Relaxed structures from a DFT study of one Li atom on free-standing pristine monolayer GaS

They can include metastable forms and reference structures, such as a clean host or a free molecule. Learned potentials proposed many of the starting structures, and made any amorphous part.

A slab (Ga32LiS32, net moment 1 μB), relaxed in r2SCAN+rVV10:
65
Lattice="14.3082 0 0 -7.1541 12.3913 0 0 0 19" pbc="T T F"
S 1.802 1.043 6.532
S 12.51 1.036 6.531
S -0.002 4.152 6.539
S -3.56 10.317 6.538
S 3.561 10.318 6.541
S 7.151 10.319 6.532
S 5.37 1.026 6.564
S 8.939 1.037 6.584
S 3.571 4.14 6.564
S 7.153 4.131 6.578
S 10.722 4.133 6.578
S -1.793 7.228 6.576
S 1.786 7.229 6.569
S 5.364 7.226 6.584
S 8.939 7.221 6.577
S -0.002 10.327 6.57
Ga -0.002 2.082 7.567
Ga 3.6 2.078 7.629
Ga 10.743 2.069 7.634
Ga -1.787 5.154 7.641
Ga 1.785 5.165 7.635
Ga -3.587 8.269 7.641
Ga 0.004 8.264 7.644
Ga 3.569 8.265 7.639
Ga 7.163 8.269 7.634
Ga -5.352 11.351 7.567
Ga -1.791 11.358 7.634
Ga 1.788 11.352 7.639
Ga 5.355 11.355 7.563
Ga 7.134 2.077 7.658
Ga 5.365 5.142 7.658
Ga 8.935 5.16 7.653
Ga -0.01 2.12 9.986
Ga -5.322 11.323 9.985
Ga 5.321 11.336 9.996
Ga 3.665 2.115 10.053
Ga 7.131 2.08 10.087
Ga 10.688 2.096 10.069
Ga 5.367 5.137 10.087
Ga -1.79 5.155 10.073
Ga 1.789 5.168 10.08
Ga 8.933 5.159 10.098
Ga 7.16 8.207 10.069
Ga -3.587 8.265 10.073
Ga 0.002 8.263 10.075
Ga 3.566 8.26 10.074
Ga -1.786 11.36 10.079
Ga 1.783 11.351 10.073
S 1.756 1.016 11.099
S 12.537 1.017 11.101
S -0.001 4.121 11.148
S -3.586 10.333 11.149
S 3.585 10.332 11.149
S 7.147 10.351 11.1
S 5.363 1.022 11.177
S 8.939 1.027 11.163
S 3.564 4.135 11.177
S 7.154 4.131 11.181
S 10.731 4.131 11.17
S -1.794 7.226 11.152
S 1.785 7.229 11.157
S 5.357 7.229 11.164
S 8.943 7.229 11.171
S -0.002 10.325 11.156
Li 0.007 0.002 12.469

A slab (Ga32LiS32, net moment 1 μB), relaxed in r2SCAN+rVV10:
65
Lattice="14.3082 0 0 -7.1541 12.3913 0 0 0 19" pbc="T T F"
S 1.823 1.012 6.477
S 5.374 1.024 6.535
S 12.488 1.008 6.465
S 3.576 4.137 6.524
S 7.156 4.132 6.544
S 10.72 4.137 6.528
S 0.005 4.17 6.468
S 1.791 7.23 6.546
S 8.942 7.226 6.546
S -3.566 10.322 6.536
S 0 10.325 6.543
S 3.577 10.322 6.543
S 7.148 10.323 6.523
S 8.94 1.032 6.552
S -1.789 7.23 6.557
S 5.369 7.226 6.553
Ga -0.008 2.069 7.411
Ga 3.594 2.073 7.586
Ga 7.141 2.073 7.622
Ga 10.747 2.075 7.589
Ga -1.79 5.144 7.592
Ga 5.364 5.15 7.619
Ga 1.791 5.162 7.589
Ga 8.938 5.165 7.615
Ga -3.591 8.268 7.626
Ga 0.007 8.267 7.622
Ga 3.576 8.262 7.624
Ga 7.165 8.269 7.62
Ga -5.365 11.338 7.587
Ga 1.786 11.35 7.618
Ga -1.785 11.357 7.614
Ga 5.368 11.357 7.586
Ga -0.036 2.085 9.806
Ga 3.622 2.103 10.017
Ga 10.709 2.098 10.024
Ga -1.829 5.165 10.026
Ga 1.823 5.176 10.039
Ga -5.377 11.3 10.018
Ga 1.781 11.349 10.05
Ga 5.37 11.32 10.035
Ga 7.134 2.076 10.052
Ga 5.37 5.158 10.052
Ga 8.926 5.172 10.06
Ga -3.598 8.271 10.056
Ga 0.003 8.269 10.053
Ga 3.57 8.264 10.055
Ga 7.161 8.258 10.052
Ga -1.79 11.358 10.057
S 1.733 1.065 11.035
S 5.351 1.032 11.132
S 8.947 1.036 11.122
S 12.56 1.058 11.058
S -0.003 4.08 11.06
S 3.574 4.132 11.136
S 7.151 4.133 11.14
S 10.725 4.132 11.132
S -1.79 7.221 11.126
S 1.785 7.219 11.133
S 5.363 7.229 11.134
S 8.938 7.227 11.143
S -3.586 10.338 11.134
S -0.003 10.326 11.137
S 3.581 10.333 11.13
S 7.15 10.327 11.135
Li 0.026 2.046 12.535

A slab (Ga32LiS32, net moment 1 μB), relaxed in r2SCAN+rVV10:
65
Lattice="14.3082 0 0 -7.1541 12.3913 0 0 0 19" pbc="T T F"
S 1.742 1.058 6.533
S 5.343 1.052 6.531
S 3.547 4.168 6.539
S -3.606 10.335 6.531
S -0.015 10.334 6.54
S 7.106 10.331 6.539
S 12.484 1.039 6.564
S 8.914 1.051 6.584
S 7.132 4.149 6.577
S 10.701 4.146 6.578
S -0.025 4.157 6.564
S -1.821 7.241 6.586
S 1.759 7.244 6.57
S 5.337 7.243 6.575
S 8.916 7.236 6.578
S 3.547 10.341 6.568
Ga -0.055 2.097 7.63
Ga 3.546 2.1 7.567
Ga 7.113 2.086 7.635
Ga 1.76 5.18 7.635
Ga 5.334 5.17 7.64
Ga -3.616 8.29 7.634
Ga -0.024 8.282 7.639
Ga 3.542 8.281 7.644
Ga 7.131 8.283 7.64
Ga -5.41 11.367 7.566
Ga -1.809 11.37 7.563
Ga 1.759 11.368 7.639
Ga 5.334 11.372 7.634
Ga 10.72 2.092 7.658
Ga -1.818 5.156 7.658
Ga 8.919 5.174 7.653
Ga 3.557 2.138 9.985
Ga -5.437 11.339 9.987
Ga -1.777 11.349 9.996
Ga -0.111 2.133 10.055
Ga 7.17 2.115 10.069
Ga 10.726 2.097 10.087
Ga -1.818 5.151 10.088
Ga 1.757 5.183 10.079
Ga 5.338 5.171 10.072
Ga 8.921 5.173 10.098
Ga -3.609 8.227 10.069
Ga -0.02 8.279 10.073
Ga 3.545 8.281 10.075
Ga 7.132 8.281 10.071
Ga 1.765 11.368 10.074
Ga 5.331 11.375 10.079
S 1.788 1.031 11.098
S 5.319 1.032 11.1
S 3.546 4.137 11.148
S -0.039 10.349 11.149
S 7.133 10.348 11.148
S -3.602 10.366 11.102
S 8.918 1.042 11.164
S 12.494 1.036 11.177
S 7.123 4.148 11.17
S 10.702 4.147 11.182
S -0.018 4.152 11.178
S -1.811 7.245 11.162
S 1.761 7.245 11.157
S 5.341 7.242 11.151
S 8.914 7.246 11.168
S 3.548 10.34 11.158
Li 3.541 0.021 12.469

A slab (Ga32LiS32, net moment 1 μB), relaxed in r2SCAN+rVV10:
65
Lattice="14.3082 0 0 -7.1541 12.3913 0 0 0 19" pbc="T T F"
S -3.544 10.27 7.136
S 7.062 10.269 7.134
S 5.338 1.041 7.249
S 8.913 1.032 7.234
S 12.488 1.041 7.249
S 7.123 4.127 7.248
S 10.705 4.127 7.247
S -1.806 7.213 7.225
S 5.324 7.213 7.225
S 1.759 1.059 7.28
S -0.029 4.142 7.256
S 3.548 4.142 7.255
S 1.759 7.226 7.253
S 8.913 7.216 7.256
S -0.028 10.326 7.254
S 3.547 10.326 7.254
Ga -5.396 11.174 8.116
Ga -0.091 2.115 8.347
Ga 3.609 2.116 8.345
Ga 7.138 2.066 8.323
Ga 10.689 2.066 8.323
Ga -1.826 5.177 8.325
Ga 1.76 5.172 8.341
Ga 5.344 5.177 8.325
Ga 8.914 5.152 8.325
Ga -3.605 8.248 8.324
Ga 7.123 8.248 8.323
Ga -0.039 8.25 8.321
Ga 3.556 8.251 8.321
Ga -1.831 11.354 8.306
Ga 1.759 11.364 8.321
Ga 5.35 11.354 8.306
Li 1.759 0.75 9.618
Ga -5.394 10.642 10.489
Ga 5.365 11.358 10.749
Ga 7.13 2.064 10.761
Ga 10.698 2.064 10.761
Ga 8.914 5.147 10.763
Ga -1.826 5.184 10.764
Ga 1.76 5.183 10.783
Ga 5.344 5.183 10.764
Ga -3.608 8.247 10.757
Ga 7.127 8.247 10.756
Ga -0.042 8.258 10.759
Ga 3.56 8.258 10.759
Ga -1.846 11.358 10.75
Ga 1.76 11.364 10.753
Ga -0.037 2.118 10.862
Ga 3.556 2.118 10.863
S 5.348 1.029 11.838
S 8.913 1.032 11.837
S 12.479 1.029 11.838
S 1.759 1.067 11.844
S 7.122 4.124 11.834
S 10.706 4.124 11.834
S 8.914 7.204 11.828
S 1.759 7.252 11.835
S -0.038 10.337 11.807
S 3.557 10.337 11.807
S -0.044 4.184 11.865
S 3.563 4.184 11.866
S -1.807 7.22 11.854
S 5.325 7.22 11.852
S -3.578 10.3 11.861
S 7.098 10.3 11.86

A slab (Ga32LiS32, net moment 1 μB), relaxed in r2SCAN+rVV10:
65
Lattice="14.3082 0 0 -7.1541 12.3913 0 0 0 19" pbc="T T F"
S -3.533 10.307 7.147
S 7.105 10.307 7.147
S 1.791 1.037 7.231
S 5.381 1.046 7.201
S 8.94 1.044 7.197
S 12.501 1.045 7.203
S 7.152 4.143 7.207
S 10.731 4.142 7.208
S -0.007 4.162 7.194
S 3.581 4.165 7.19
S -1.783 7.231 7.196
S 1.786 7.241 7.209
S 5.356 7.231 7.196
S 8.94 7.232 7.205
S -0.002 10.339 7.219
S 3.574 10.339 7.219
Ga -0.046 2.115 8.237
Ga 3.626 2.121 8.237
Ga 7.165 2.084 8.281
Ga 10.714 2.082 8.281
Ga -1.795 5.19 8.28
Ga 1.787 5.181 8.278
Ga 5.369 5.189 8.28
Ga 8.941 5.175 8.28
Ga -3.595 8.272 8.289
Ga -0.01 8.263 8.281
Ga 3.583 8.263 8.281
Ga 7.167 8.272 8.289
Ga -5.368 11.039 8.291
Ga -1.799 11.369 8.278
Ga 1.786 11.374 8.283
Ga 5.371 11.367 8.278
Li 1.795 0.855 9.499
Ga 7.165 2.084 10.718
Ga 10.714 2.082 10.718
Ga -1.795 5.189 10.72
Ga 1.788 5.181 10.721
Ga 5.369 5.189 10.719
Ga 8.941 5.175 10.72
Ga -3.594 8.272 10.711
Ga -0.01 8.263 10.718
Ga 3.583 8.262 10.719
Ga 7.167 8.272 10.711
Ga -5.368 11.038 10.709
Ga -1.799 11.369 10.721
Ga 1.786 11.374 10.716
Ga 5.371 11.367 10.721
Ga -0.046 2.115 10.762
Ga 3.626 2.121 10.761
S 1.791 1.036 11.767
S 5.381 1.046 11.798
S 8.94 1.044 11.802
S 12.501 1.046 11.796
S 7.152 4.143 11.792
S 10.73 4.141 11.791
S -0.006 4.162 11.806
S 3.581 4.164 11.808
S -1.783 7.23 11.804
S 1.786 7.24 11.791
S 5.356 7.231 11.804
S 8.94 7.232 11.795
S -0.002 10.339 11.78
S 3.573 10.339 11.78
S -3.532 10.307 11.853
S 7.105 10.307 11.853
